Relaxed structures from a DFT study of the Σ3 (33-1)/(1 1 13)[1-10] asymmetric tilt grain boundary in diamond-cubic Si

They can include metastable forms and reference structures, such as a clean host or a free molecule. Learned potentials proposed many of the starting structures, and made any amorphous part.

One form of the boundary (Si206), relaxed in r2SCAN:
206
Lattice="3.8497 0 0 1.9248 25.1704 -0.0015 0 8.7245 43.1038" pbc="T T T"
Si 4.812 18.774 0.439
Si 0.962 2.011 0.484
Si 2.887 10.358 0.471
Si 2.887 3.338 0.774
Si 0.962 11.685 0.765
Si 2.887 20.091 0.804
Si 2.887 15.697 1.714
Si 4.812 24.036 1.697
Si 0.962 7.286 1.756
Si 4.812 17.028 2.011
Si 2.887 25.355 1.983
Si 2.887 8.617 2.069
Si 0.962 12.564 2.944
Si 2.887 4.226 2.951
Si 2.887 20.984 2.998
Si 2.887 13.885 3.228
Si 0.962 5.538 3.338
Si 4.812 22.313 3.312
Si 0.962 1.045 4.161
Si 4.812 17.931 4.187
Si 2.887 9.514 4.265
Si 2.887 2.363 4.374
Si 0.962 10.847 4.564
Si 2.887 19.241 4.58
Si 2.887 14.766 5.4
Si 0.962 6.447 5.527
Si 4.812 23.203 5.513
Si 4.812 16.078 5.615
Si 2.887 24.535 5.82
Si 2.887 7.775 5.866
Si 2.887 3.239 6.514
Si 0.962 11.779 6.743
Si 2.887 20.144 6.776
Si 0.962 4.707 7.106
Si 2.887 13.098 7.06
Si 4.812 21.473 7.125
Si 4.812 16.923 7.769
Si 2.887 8.754 8.036
Si 2.887 25.497 7.993
Si 4.812 26.815 8.228
Si 0.962 10.072 8.353
Si 2.887 18.398 8.352
Si 2.887 5.087 8.664
Si 2.887 14.007 9.255
Si 4.812 22.479 9.295
Si 4.812 15.329 9.489
Si 2.887 23.818 9.626
Si 2.887 7.127 9.742
Si 4.812 18.784 9.908
Si 2.887 3.185 10.031
Si 0.962 10.968 10.556
Si 2.887 12.312 10.884
Si 4.812 20.829 10.983
Si 0.962 7.175 11.074
Si 4.812 16.88 11.28
Si 0.962 3.269 11.374
Si 2.887 24.563 11.841
Si 0.962 9.232 12.185
Si 2.887 20.836 12.317
Si 0.962 5.33 12.546
Si 2.887 16.949 12.624
Si 2.887 26.644 12.892
Si 2.887 13.07 13.092
Si 2.887 22.879 13.44
Si 2.887 9.326 13.528
Si 2.887 19.004 13.8
Si 2.887 5.469 13.903
Si 2.887 15.152 14.138
Si 4.812 26.8 14.271
Si 2.887 11.366 14.667
Si 4.812 22.998 14.787
Si 2.887 7.532 15.053
Si 4.812 19.154 15.156
Si 2.887 3.687 15.445
Si 0.962 15.312 15.517
Si 4.812 25.07 15.883
Si 0.962 11.499 16.018
Si 4.812 21.211 16.318
Si 0.962 7.678 16.408
Si 4.812 17.368 16.694
Si 0.962 3.843 16.801
Si 0.962 13.573 17.12
Si 2.887 25.208 17.236
Si 0.962 9.731 17.57
Si 2.887 21.355 17.666
Si 0.962 5.902 17.956
Si 2.887 17.527 18.05
Si 2.887 27.263 18.378
Si 2.887 13.718 18.476
Si 2.887 23.428 18.791
Si 2.887 9.876 18.918
Si 2.887 19.582 19.213
Si 2.887 6.05 19.311
Si 2.887 15.773 19.623
Si 4.812 27.406 19.727
Si 2.887 11.948 20.042
Si 4.812 23.573 20.147
Si 2.887 8.106 20.469
Si 4.812 19.733 20.565
Si 2.887 4.289 20.877
Si 0.962 15.92 20.975
Si 4.812 25.638 21.285
Si 0.962 12.094 21.399
Si 4.812 21.798 21.706
Si 0.962 8.254 21.82
Si 4.812 17.972 22.13
Si 2.887 29.603 22.228
Si 0.962 14.159 22.539
Si 2.887 25.787 22.636
Si 0.962 10.32 22.958
Si 2.887 21.944 23.062
Si 0.962 6.487 23.377
Si 2.887 18.119 23.481
Si 2.887 27.842 23.794
Si 2.887 14.31 23.891
Si 2.887 24.017 24.187
Si 2.887 10.464 24.313
Si 2.887 20.174 24.628
Si 2.887 6.63 24.726
Si 2.887 16.365 25.054
Si 4.812 27.991 25.149
Si 2.887 12.538 25.439
Si 4.812 24.162 25.534
Si 2.887 8.684 25.869
Si 4.812 20.32 25.984
Si 4.812 30.05 26.303
Si 0.962 16.524 26.411
Si 4.812 26.215 26.697
Si 0.962 12.682 26.786
Si 4.812 22.393 27.086
Si 0.962 8.822 27.221
Si 4.812 18.58 27.587
Si 2.887 30.206 27.66
Si 0.962 14.738 27.949
Si 2.887 26.361 28.051
Si 0.962 10.894 28.318
Si 2.887 22.527 28.438
Si 0.962 7.092 28.833
Si 2.887 18.741 28.966
Si 2.887 28.423 29.202
Si 2.887 14.888 29.305
Si 2.887 24.567 29.577
Si 2.887 11.014 29.664
Si 2.887 20.822 30.012
Si 2.887 7.248 30.213
Si 2.887 16.943 30.48
Si 4.812 28.562 30.558
Si 2.887 13.056 30.787
Si 4.812 24.66 30.919
Si 2.887 9.329 31.263
Si 4.812 30.623 31.731
Si 0.962 17.012 31.824
Si 4.812 26.717 32.03
Si 0.962 13.064 32.121
Si 2.887 21.581 32.22
Si 4.812 22.925 32.548
Si 2.887 30.708 33.073
Si 0.962 15.109 33.196
Si 2.887 26.766 33.363
Si 2.887 10.075 33.478
Si 0.962 18.564 33.615
Si 0.962 11.414 33.809
Si 2.887 19.885 33.849
Si 2.887 28.805 34.44
Si 2.887 15.495 34.752
Si 4.812 23.82 34.751
Si 0.962 7.078 34.876
Si 2.887 8.396 35.111
Si 2.887 25.138 35.068
Si 0.962 16.97 35.335
Si 0.962 12.419 35.98
Si 2.887 20.795 36.044
Si 4.812 29.186 35.998
Si 2.887 13.748 36.328
Si 4.812 22.113 36.361
Si 2.887 30.654 36.591
Si 2.887 26.118 37.238
Si 2.887 9.358 37.284
Si 0.962 17.814 37.489
Si 0.962 10.69 37.591
Si 4.812 27.445 37.577
Si 2.887 19.126 37.704
Si 2.887 14.652 38.525
Si 4.812 23.046 38.54
Si 2.887 31.53 38.731
Si 2.887 24.379 38.839
Si 0.962 15.961 38.918
Si 4.812 32.847 38.943
Si 0.962 11.58 39.792
Si 4.812 28.354 39.767
Si 2.887 20.008 39.876
Si 2.887 12.908 40.107
Si 4.812 21.329 40.16
Si 2.887 29.667 40.153
Si 2.887 25.275 41.035
Si 2.887 8.537 41.121
Si 0.962 16.865 41.094
Si 4.812 26.606 41.349
Si 0.962 9.857 41.407
Si 2.887 18.195 41.391
Si 2.887 13.802 42.301
Si 4.812 22.208 42.34
Si 2.887 30.554 42.33
Si 2.887 23.535 42.633
Si 4.812 31.882 42.62
Si 0.962 15.118 42.665

One form of the boundary (Si202), relaxed in r2SCAN:
202
Lattice="3.8497 0 -0.0003 1.9248 25.1704 -0.0025 0.4316 -0.7546 42.5234" pbc="T T T"
Si 3.851 14.544 0.404
Si 1.927 6.181 0.537
Si 1.923 22.945 0.452
Si 1.926 15.857 0.694
Si 3.852 7.513 0.826
Si 3.848 24.278 0.778
Si 3.846 19.876 1.642
Si 3.848 3.106 1.758
Si 1.929 11.518 1.766
Si 3.855 12.841 2.031
Si 1.919 21.185 2.031
Si 1.923 4.437 2.112
Si 1.931 16.718 2.868
Si 1.918 -0.019 2.988
Si 3.854 8.423 2.995
Si 3.855 18.029 3.081
Si 3.843 1.317 3.302
Si 1.93 9.741 3.315
Si 3.862 13.732 4.204
Si 1.911 22.058 4.239
Si 1.92 5.366 4.296
Si 1.939 15.045 4.524
Si 3.846 6.713 4.604
Si 3.829 23.384 4.571
Si 3.87 18.876 5.235
Si 3.835 2.237 5.482
Si 1.936 10.642 5.492
Si 1.913 3.561 5.811
Si 3.864 11.966 5.751
Si 1.945 20.325 5.843
Si 1.954 15.962 6.701
Si 3.848 7.644 6.793
Si 3.801 24.323 6.75
Si 3.88 17.267 6.936
Si 3.789 0.471 7.043
Si 1.927 8.994 7.177
Si 3.884 20.665 7.433
Si 3.881 12.911 7.891
Si 1.91 4.441 7.994
Si 3.849 5.793 8.24
Si 1.96 14.225 8.262
Si 3.875 22.713 8.491
Si 3.906 18.737 8.786
Si 3.722 1.305 9.243
Si 1.942 10.011 9.386
Si 1.769 2.633 9.533
Si 3.876 11.389 9.685
Si 1.957 22.706 9.839
Si 1.988 18.7 10.144
Si 3.857 6.746 10.364
Si 1.994 14.556 10.626
Si 1.97 8.088 10.759
Si 5.803 24.789 10.937
Si 3.919 13.261 11.27
Si 1.992 20.812 11.292
Si 2.017 16.799 11.621
Si 1.608 3.539 11.695
Si 3.466 4.927 11.824
Si 3.892 24.942 12.294
Si 3.925 20.988 12.653
Si 3.951 17.034 13
Si 2.258 8.414 13.065
Si 1.969 1.867 13.411
Si 2.505 6.11 13.624
Si 4.008 13.183 13.595
Si 3.935 23.092 13.793
Si 4.183 9.241 14.141
Si 3.957 19.145 14.156
Si 3.997 15.29 14.612
Si 3.927 1.945 14.801
Si 4.389 5.757 14.887
Si 4.12 11.401 15.087
Si 2.021 23.224 15.159
Si 2.039 19.316 15.53
Si 4.26 7.778 15.98
Si 2.078 15.477 15.985
Si 4.116 3.859 16.176
Si 3.971 0.124 16.328
Si 2.19 11.592 16.475
Si 2.051 21.412 16.677
Si 2.069 17.559 17.117
Si 2.315 7.898 17.261
Si 2.19 4.021 17.52
Si 2.131 13.698 17.559
Si 2.065 0.257 17.709
Si 3.984 21.575 18.044
Si 2.222 9.987 18.229
Si 3.998 17.723 18.475
Si 2.199 6.066 18.71
Si 4.055 13.854 18.932
Si 2.174 2.233 19.023
Si 4.013 23.634 19.238
Si 4.134 10.09 19.552
Si 4 19.807 19.598
Si 4.122 6.221 20.048
Si 4.022 15.943 20.034
Si 4.104 2.394 20.381
Si 4.069 12.153 20.595
Si 2.098 23.794 20.612
Si 2.078 19.971 20.949
Si 4.108 8.321 21.132
Si 2.095 16.09 21.392
Si 4.125 4.441 21.575
Si 4.105 0.617 21.911
Si 2.135 12.259 21.929
Si 2.099 22.018 22.142
Si 2.181 8.469 22.489
Si 2.081 18.19 22.475
Si 2.204 4.604 22.925
Si 2.069 14.322 22.971
Si 2.191 0.778 23.285
Si 4.029 22.179 23.501
Si 2.149 10.558 23.592
Si 4.004 18.346 23.813
Si 2.206 6.688 24.048
Si 3.982 14.424 24.294
Si 2.219 2.837 24.479
Si 4.138 24.154 24.814
Si 4.072 10.714 24.964
Si 4.013 20.39 25.003
Si 3.888 16.514 25.262
Si 4.135 6.853 25.406
Si 4.152 3 25.846
Si 4.013 12.82 26.048
Si 2.232 24.288 26.195
Si 2.088 20.553 26.347
Si 4.125 8.935 26.538
Si 1.943 16.634 26.544
Si 4.164 5.096 26.993
Si 4.182 1.188 27.365
Si 2.083 13.01 27.436
Si 1.814 18.654 27.636
Si 2.276 22.467 27.722
Si 2.207 9.121 27.911
Si 2.247 5.266 28.368
Si 2.02 15.171 28.382
Si 2.268 1.32 28.73
Si 2.195 11.229 28.928
Si 3.699 18.302 28.9
Si 4.235 22.545 29.112
Si 2.253 7.378 29.523
Si 3.946 15.997 29.458
Si 2.278 3.424 29.871
Si 2.312 -0.53 30.229
Si 2.737 19.484 30.699
Si 4.595 20.873 30.829
Si 4.186 7.613 30.902
Si 4.211 3.6 31.231
Si 2.284 11.151 31.253
Si 0.4 -0.377 31.586
Si 4.233 16.324 31.764
Si 4.209 9.856 31.897
Si 2.346 17.666 32.159
Si 4.215 5.712 32.38
Si 4.246 1.706 32.684
Si 2.327 13.023 32.838
Si 4.434 21.778 32.99
Si 4.261 14.4 33.138
Si 2.481 23.106 33.28
Si 2.297 5.675 33.737
Si 2.328 1.699 34.032
Si 4.243 10.187 34.262
Si 2.354 18.619 34.283
Si 4.294 19.971 34.529
Si 2.322 11.501 34.633
Si 2.319 3.747 35.091
Si 4.276 15.418 35.346
Si 2.414 23.941 35.481
Si 2.323 7.145 35.587
Si 2.355 16.768 35.73
Si 2.402 0.089 35.773
Si 4.25 8.449 35.822
Si 4.259 4.087 36.68
Si 4.291 20.85 36.713
Si 2.34 12.446 36.772
Si 4.267 13.769 37.031
Si 2.369 22.175 37.041
Si 2.334 5.536 37.288
Si 2.357 17.699 37.919
Si 2.374 1.028 37.953
Si 4.264 9.367 38
Si 4.283 19.046 38.227
Si 4.293 2.354 38.284
Si 2.341 10.68 38.319
Si 4.273 14.671 39.209
Si 2.36 23.095 39.221
Si 2.348 6.382 39.442
Si 2.35 15.989 39.528
Si 4.285 24.431 39.535
Si 4.273 7.694 39.655
Si 4.28 19.974 40.411
Si 4.284 3.227 40.492
Si 2.349 11.571 40.492
Si 4.274 12.894 40.758
Si 2.356 21.305 40.765
Si 2.358 4.536 40.882
Si 2.355 0.134 41.745
Si 2.351 16.899 41.698
Si 4.277 8.555 41.829
Si 4.276 18.23 41.987
Si 4.28 1.467 42.072
Si 2.352 9.868 42.12

One form of the boundary (Si198), relaxed in r2SCAN:
198
Lattice="3.8497 0 -0.0002 1.9248 25.1704 0.0009 -0.4481 6.5072 41.678" pbc="T T T"
Si 3.833 3.6 0.065
Si 3.852 13.247 0.131
Si 1.906 4.917 0.397
Si 1.94 17.189 0.944
Si 1.92 0.447 1.091
Si 3.836 8.875 1.244
Si 3.865 18.526 1.199
Si 3.841 1.758 1.526
Si 1.914 10.211 1.519
Si 1.94 22.433 2.12
Si 3.862 14.128 2.319
Si 3.863 23.727 2.442
Si 1.897 5.804 2.579
Si 1.943 15.452 2.559
Si 3.821 7.145 2.865
Si 3.868 19.431 3.367
Si 3.825 2.657 3.728
Si 1.915 11.111 3.716
Si 1.942 20.737 3.731
Si 3.845 12.444 4.002
Si 1.896 3.988 4.094
Si 3.849 24.607 4.586
Si 1.963 16.348 4.726
Si 3.894 17.676 4.903
Si 3.803 8.057 5.052
Si -0.02 0.865 5.252
Si 1.878 9.398 5.359
Si 1.958 21.681 5.904
Si 3.856 13.351 6.207
Si 3.873 22.966 6.238
Si 1.864 4.92 6.278
Si 1.945 14.706 6.439
Si 3.787 6.257 6.585
Si 1.885 1.17 6.842
Si 3.966 18.645 7
Si 2.06 19.941 7.427
Si 1.854 10.286 7.573
Si 1.842 3.211 7.925
Si 3.777 11.649 7.89
Si 3.807 24.376 8.145
Si 1.97 15.715 8.591
Si 3.924 17.087 8.721
Si 3.762 7.098 8.795
Si 1.837 8.452 9.098
Si 3.762 3.194 9.266
Si 1.876 24.336 9.503
Si 2.287 20.266 9.78
Si 3.731 12.635 10.093
Si 4.294 18.884 10.241
Si 1.799 14.05 10.293
Si 3.737 5.277 10.371
Si 1.832 26.432 10.682
Si 1.913 22.402 10.937
Si 1.808 9.346 11.291
Si 3.732 10.735 11.613
Si 1.806 5.379 11.719
Si 3.749 26.566 12.045
Si 1.434 17.86 12.102
Si 1.586 15.434 12.24
Si 3.799 22.58 12.345
Si 1.78 7.466 12.839
Si 1.792 3.493 13.197
Si 3.392 18.632 13.234
Si 3.742 24.696 13.533
Si 3.514 15.11 13.555
Si 3.65 11.233 13.888
Si 3.618 20.864 14.006
Si 3.697 7.471 14.204
Si 3.709 3.591 14.563
Si 3.465 17.026 14.891
Si 1.799 24.866 14.918
Si 3.562 13.265 14.98
Si 3.657 9.472 15.405
Si 1.695 21.051 15.379
Si 3.681 5.648 15.729
Si 1.764 26.948 16.091
Si 1.559 17.206 16.165
Si 1.644 13.405 16.352
Si 1.714 23.128 16.528
Si 1.726 9.583 16.766
Si 1.683 19.366 17.048
Si 1.749 5.768 17.1
Si 3.678 27.102 17.47
Si 1.634 15.397 17.617
Si 1.687 11.634 17.909
Si 3.636 23.292 17.902
Si 1.723 7.795 18.304
Si 3.613 19.521 18.38
Si 1.728 3.986 18.661
Si 3.57 15.573 18.929
Si 3.631 25.356 19.061
Si 3.614 11.766 19.263
Si 3.622 21.568 19.522
Si 3.643 7.922 19.66
Si 3.632 17.722 19.901
Si 3.644 4.13 20.043
Si 1.699 25.507 20.435
Si 3.611 13.798 20.45
Si 3.627 9.975 20.803
Si 1.698 21.704 20.875
Si 3.625 6.172 21.243
Si 1.714 17.881 21.227
Si 1.681 27.55 21.634
Si 1.693 13.957 21.776
Si 1.682 23.758 22.018
Si 1.702 10.112 22.156
Si 1.711 19.913 22.415
Si 1.694 6.323 22.616
Si 1.755 16.106 22.749
Si 3.597 27.693 23.017
Si 1.712 12.158 23.298
Si 3.602 23.884 23.374
Si 1.689 8.388 23.776
Si 3.637 20.045 23.769
Si 3.691 16.282 24.061
Si 1.647 4.577 24.207
Si 3.641 12.313 24.629
Si 3.576 25.911 24.577
Si 3.599 22.096 24.912
Si 3.61 8.551 25.15
Si 3.681 18.274 25.325
Si 3.766 14.473 25.513
Si 3.561 4.731 25.587
Si 1.643 26.032 25.949
Si 3.63 10.628 26.299
Si 1.668 22.207 26.273
Si 1.762 18.414 26.698
Si 3.526 6.813 26.759
Si 1.859 14.653 26.787
Si 1.616 28.088 27.115
Si 1.628 24.208 27.473
Si 1.706 10.815 27.671
Si 1.674 20.446 27.79
Si 1.583 6.983 28.145
Si 1.811 16.569 28.123
Si 1.933 13.047 28.444
Si 3.533 28.186 28.481
Si 3.545 24.213 28.839
Si 1.526 9.099 29.333
Si 3.739 16.245 29.438
Si 1.576 5.113 29.632
Si 3.891 13.819 29.575
Si 3.519 26.3 29.958
Si 1.592 20.944 30.065
Si 3.517 22.333 30.387
Si 3.412 9.277 30.741
Si 3.493 5.247 30.996
Si 1.587 26.402 31.307
Si 1.031 12.795 31.437
Si 3.525 17.629 31.385
Si 1.593 19.044 31.585
Si 3.038 11.413 31.898
Si 3.449 7.344 32.175
Si 1.562 28.485 32.412
Si 3.488 23.227 32.58
Si 1.562 24.581 32.883
Si 1.401 14.592 32.957
Si 3.354 15.964 33.087
Si 1.518 7.303 33.533
Si 1.547 20.03 33.787
Si 3.483 28.469 33.753
Si 3.471 21.393 34.105
Si 3.265 11.738 34.25
Si 1.359 13.034 34.678
Si 3.439 30.509 34.836
Si 1.537 25.422 35.093
Si 3.38 16.973 35.239
Si 1.452 8.713 35.44
Si 3.461 26.759 35.399
Si 1.468 18.329 35.471
Si 3.367 9.998 35.774
Si 3.447 22.281 36.319
Si 5.345 30.814 36.426
Si 1.522 23.622 36.626
Si 1.43 14.003 36.775
Si 3.362 15.331 36.951
Si 1.476 7.073 37.091
Si 3.429 27.691 37.584
Si 1.479 19.235 37.676
Si 3.383 10.942 37.947
Si 1.5 29.023 37.949
Si 3.41 20.569 37.962
Si 1.456 12.248 38.311
Si 1.504 24.535 38.812
Si 3.382 16.227 39.118
Si 3.427 25.875 39.099
Si 1.462 7.952 39.236
Si 1.462 17.551 39.359
Si 3.385 9.247 39.558
Si 3.411 21.469 40.159
Si 1.484 29.921 40.152
Si 1.488 22.804 40.434
Si 1.459 13.153 40.479
Si 3.405 31.232 40.587
Si 3.385 14.49 40.733
Si 3.418 26.762 41.28
Si 1.473 18.432 41.546
Si 1.492 28.079 41.613
